Relaxed point defects in RbLi2PTe4 (I-42m)

Each is one defect in a periodic cell, named by the atoms that it adds and removes. Nearby atoms may have rearranged, and its site needn't be the most stable one. Unless it was free, the lattice is the bulk crystal's, which may come from another functional.

One interstitial H atom (HLi12P6Rb6Te24, charge +1), loosely relaxed in r2SCAN+rVV10:
49
Lattice="-7.4961 0 9.1078 -7.4961 0 -9.1078 -3.748 -11.2441 -4.5539" pbc="T T T"
H -10.496 -10.576 -9.556
Rb -7.594 -7.254 -8.938
Te -12.802 -9.761 -7.71
Te -10.002 -5.155 -7.537
Li -11.118 -7.675 -6.931
Li -15.103 -11.179 -6.843
Li -7.575 -3.956 -6.624
Te -13.333 -6.242 -5.974
Te -8.861 -1.462 -5.997
Te -5.945 -6.143 -5.856
Te -8.874 -9.011 -5.837
P -15.161 -7.335 -4.756
Rb -3.82 -11.136 -4.606
P -7.44 -7.526 -4.481
Rb -11.343 -3.639 -4.537
Rb -3.985 -3.544 -4.538
Rb -11.464 -11.1 -4.441
P -7.678 -0.163 -4.314
Te -8.891 -5.978 -3.222
Te -14.082 -8.849 -3.054
Te -6.092 -8.927 -2.962
Te -6.198 -1.421 -2.848
Li -3.568 -7.333 -2.645
Li -14.871 -3.724 -2.21
Li -3.713 -0.056 -2.182
Li -10.995 -7.414 -2.144
Te -16.488 -9.637 -1.983
Li -7.512 -3.783 -2.033
Te -12.65 -5.312 -1.497
Te -9.837 -9.836 -1.413
Te -5.158 -5.242 -1.41
Te -2.261 -2.412 -1.391
Te -9.903 -2.296 -1.346
Rb -7.584 -7.393 -0.014
P -11.361 -3.794 -0.041
P -3.793 -3.761 -0.011
Te -13.009 -2.492 1.235
Te -12.805 -9.807 1.275
Te -5.265 -2.275 1.283
Te -9.949 -5.096 1.494
Li -11.34 -7.514 2.049
Li -11.226 -0.569 2
Li -7.388 -3.862 2.339
Li -3.79 -0.057 2.274
Te -9.068 -8.81 2.995
Te -8.89 -1.589 3.117
P -7.591 -0.006 4.494
Te -8.933 -5.683 5.631
Te -6.148 -1.342 5.976

One interstitial H atom (HLi12P6Rb6Te24, charge -1), relaxed in r2SCAN+rVV10:
49
Lattice="-7.4961 0 9.1078 -7.4961 0 -9.1078 -3.748 -11.2441 -4.5539" pbc="T T T"
Te -9.727 -9.93 -10.442
Te -9.813 -5.153 -7.729
Te -12.676 -9.907 -7.636
Li -7.604 -11.149 -6.928
Li -11.321 -7.459 -6.924
Li -7.443 -3.727 -6.918
Li -15.067 -11.235 -6.785
Te -9.065 -8.851 -6.127
Te -6.112 -6.008 -6.122
Te -13.612 -6.026 -5.942
Te -8.895 -1.577 -5.888
P -7.526 -7.505 -4.708
Rb -3.788 -3.808 -4.576
Rb -3.844 -11.216 -4.465
P -15.024 -7.484 -4.548
Rb -11.279 -3.785 -4.522
P -7.481 -0.091 -4.51
Te -13.556 -8.925 -3.183
Te -8.945 -6.072 -3.249
Te -16.426 -6.056 -3.112
Te -6.056 -1.507 -3.102
Te -6.038 -9.001 -2.734
Li -7.539 -3.822 -2.355
Li -11.199 -7.467 -2.345
Li -3.681 -7.59 -2.222
Li -15.043 -3.706 -2.233
Te -9.77 -9.829 -1.378
Te -5.198 -5.269 -1.383
Te -12.709 -5.135 -1.406
Te -9.803 -2.263 -1.418
Te -2.398 -2.284 -1.42
H -5.51 -9.535 -1.163
P -11.257 -11.223 0.024
Rb -14.993 -7.498 -0.006
P -3.79 -3.76 -0.017
P -11.249 -3.701 -0.035
Rb -7.446 -0.009 0.025
Rb -7.55 -7.494 0.095
Te -12.667 -9.776 1.439
Te -9.809 -5.132 1.364
Te -5.206 -2.35 1.43
Te -12.636 -2.238 1.378
Li -11.29 -7.398 2.236
Li -7.545 -3.709 2.258
Li -11.194 0.001 2.265
Li -3.696 -0.103 2.359
Te -9.026 -8.908 3.215
Te -8.963 -1.423 3.206
Te -6.099 -1.431 5.992

One interstitial H atom (HLi12P6Rb6Te24, atomic moments summing to 0.6 μB), relaxed in r2SCAN+rVV10:
49
Lattice="-7.4961 0 9.1078 -7.4961 0 -9.1078 -3.748 -11.2441 -4.5539" pbc="T T T"
Te -9.319 -9.561 -11.094
H -10.55 -10.572 -9.614
Rb -7.541 -7.411 -9.052
Te -9.883 -5.189 -7.659
Te -12.839 -9.824 -7.592
Li -11.219 -7.584 -6.91
Li -15.145 -11.206 -6.782
Li -7.568 -3.85 -6.728
Te -13.457 -6.146 -6.034
Te -8.934 -8.963 -5.899
Te -6.058 -6.102 -5.91
Te -8.947 -1.455 -5.937
P -15.061 -7.395 -4.669
Rb -11.282 -3.753 -4.559
Rb -3.891 -3.661 -4.574
Rb -11.336 -11.216 -4.478
P -7.494 -7.522 -4.504
P -7.706 -0.166 -4.277
Te -13.752 -8.851 -3.137
Te -6.048 -8.948 -3.096
Te -8.945 -6.062 -3.145
Te -6.153 -1.501 -2.938
Li -3.55 -7.403 -2.528
Li -11.257 -7.493 -2.359
Li -7.533 -11.242 -2.247
Li -14.902 -3.708 -2.205
Li -3.762 -0.029 -2.204
Li -7.548 -3.786 -2.065
Te -9.877 -9.802 -1.413
Te -12.675 -5.243 -1.434
Te -5.172 -5.221 -1.403
Te -2.31 -2.38 -1.416
Te -9.92 -2.287 -1.374
P -11.321 -11.24 -0.032
Rb -7.539 -7.477 -0.036
P -11.309 -3.783 0.001
P -3.786 -3.758 0
Te -12.745 -9.804 1.374
Te -9.844 -5.156 1.425
Te -12.838 -2.418 1.359
Te -5.215 -2.288 1.369
Li -11.258 -0.219 2.076
Li -11.302 -7.467 2.161
Li -7.467 -3.792 2.377
Te -9.021 -8.812 3.048
Te -8.963 -1.48 3.127
Rb -11.251 -11.212 4.504
Te -8.858 -5.767 5.745
Te -6.094 -1.412 5.909
